Relaxed structures from a DFT study of BCl3 adsorbed on a free sheet of graphene

They can include metastable forms and reference structures, such as a clean host or a free molecule. Learned potentials proposed many of the starting structures, and made any amorphous part.

A slab (BC50Cl3), relaxed in r2SCAN+rVV10 with the first atom held:
54
Lattice="12.2736 0 0 -6.1368 10.6293 0 0 0 21" pbc="T T F"
C 0 0 5.001
C 2.455 0 5.01
C 4.91 0 5.006
C 7.364 0 4.992
C 9.819 -0.001 4.993
C 0 1.417 4.998
C 2.455 1.417 5.009
C 4.91 1.417 5.006
C 7.364 1.417 4.991
C 9.819 1.417 4.992
C -1.227 2.126 4.993
C 1.227 2.126 5.005
C 3.682 2.126 5.009
C 6.137 2.126 5
C 8.591 2.126 4.989
C -1.227 3.543 4.993
C 1.227 3.543 5.006
C 3.682 3.543 5.009
C 6.137 3.543 5.003
C 8.592 3.543 4.991
C -2.455 4.252 4.992
C 0 4.252 5.002
C 2.455 4.252 5.009
C 4.91 4.252 5.008
C 7.364 4.252 5
C -2.455 5.669 5.001
C 0 5.669 5.005
C 2.455 5.669 5.009
C 4.91 5.669 5.009
C 7.364 5.669 5.005
C -3.682 6.377 5.006
C -1.227 6.377 5.005
C 1.227 6.378 5.008
C 3.682 6.378 5.009
C 6.137 6.378 5.009
C -3.682 7.795 5.01
C -1.227 7.795 5.008
C 1.228 7.795 5.005
C 3.682 7.795 5.006
C 6.137 7.795 5.009
C -4.91 8.503 5.01
C -2.455 8.503 5.01
C 0 8.503 5.005
C 2.455 8.503 5.002
C 4.909 8.503 5.005
C -4.91 9.921 5.008
C -2.455 9.921 5.01
C 0 9.921 5.002
C 2.455 9.92 4.993
C 4.91 9.92 4.998
Cl 8.31 0.533 8.368
Cl 11.325 0.579 8.374
B 9.805 1.426 8.356
Cl 9.778 3.167 8.367

A slab (BC50Cl3), relaxed in r2SCAN+rVV10 with the first atom held:
54
Lattice="12.2736 0 0 -6.1368 10.6293 0 0 0 21" pbc="T T F"
C 0 0 5.001
C 2.455 0 5.004
C 4.909 0 5.005
C 7.364 0 5.005
C 9.819 0 5.004
C 0 1.417 4.998
C 2.455 1.417 5.002
C 4.909 1.417 5.008
C 7.364 1.417 5.008
C 9.819 1.417 5.002
C -1.227 2.126 4.996
C 1.227 2.126 4.997
C 3.682 2.126 5.005
C 6.137 2.126 5.008
C 8.592 2.126 5.004
C -1.227 3.543 4.989
C 1.228 3.543 4.99
C 3.682 3.543 5.002
C 6.137 3.543 5.008
C 8.592 3.543 5.001
C -2.455 4.252 4.991
C 0 4.251 4.987
C 2.455 4.252 4.992
C 4.909 4.252 5.006
C 7.364 4.252 5.005
C -2.455 5.669 4.99
C 0 5.669 4.988
C 2.455 5.669 4.991
C 4.909 5.669 5.005
C 7.364 5.669 5.005
C -3.682 6.378 4.999
C -1.228 6.378 4.987
C 1.228 6.378 4.988
C 3.682 6.378 5
C 6.137 6.378 5.007
C -3.682 7.795 5.001
C -1.228 7.795 4.99
C 1.227 7.795 4.991
C 3.682 7.795 5.003
C 6.137 7.795 5.006
C -4.909 8.503 5.005
C -2.455 8.503 4.998
C 0 8.503 4.992
C 2.455 8.503 5
C 4.909 8.503 5.005
C -4.909 9.921 5.003
C -2.455 9.921 5.003
C 0 9.92 5.001
C 2.455 9.921 5.004
C 4.909 9.921 5.004
Cl -1.499 4.767 8.364
Cl 1.516 4.83 8.364
B -0.009 5.669 8.351
Cl -0.044 7.409 8.365

A slab (BC50Cl3), relaxed in r2SCAN+rVV10 with the first atom held:
54
Lattice="12.2736 0 0 -6.1368 10.6293 0 0 0 21" pbc="T T F"
C 0 0 5.001
C 2.454 0 5.016
C 4.909 0 5.018
C 7.364 0 5.004
C 9.819 0 5
C 0 1.417 5.003
C 2.455 1.417 5.017
C 4.909 1.417 5.019
C 7.364 1.417 5.006
C 9.819 1.418 5.001
C -1.228 2.126 5.003
C 1.227 2.126 5.013
C 3.682 2.126 5.02
C 6.137 2.126 5.016
C 8.591 2.126 5.006
C -1.227 3.543 5.012
C 1.227 3.543 5.017
C 3.682 3.543 5.021
C 6.137 3.543 5.019
C 8.591 3.543 5.014
C -2.455 4.252 5.017
C 0 4.252 5.017
C 2.455 4.252 5.02
C 4.909 4.252 5.02
C 7.364 4.252 5.019
C -2.455 5.669 5.021
C 0 5.669 5.019
C 2.455 5.669 5.017
C 4.909 5.669 5.017
C 7.364 5.669 5.02
C -3.682 6.377 5.021
C -1.228 6.377 5.021
C 1.227 6.377 5.016
C 3.682 6.378 5.012
C 6.137 6.378 5.016
C -3.682 7.795 5.02
C -1.227 7.795 5.021
C 1.227 7.795 5.012
C 3.682 7.795 5.001
C 6.137 7.795 5.009
C -4.91 8.503 5.014
C -2.455 8.503 5.021
C 0 8.503 5.016
C 2.454 8.503 5.002
C 4.909 8.503 4.999
C -4.91 9.921 5.01
C -2.455 9.92 5.019
C 0 9.92 5.013
C 2.454 9.92 5
C 4.91 9.92 4.997
Cl 8.3 0.737 8.387
Cl 11.312 0.888 8.378
Cl 3.801 8.834 8.376
B 3.713 10.573 8.367
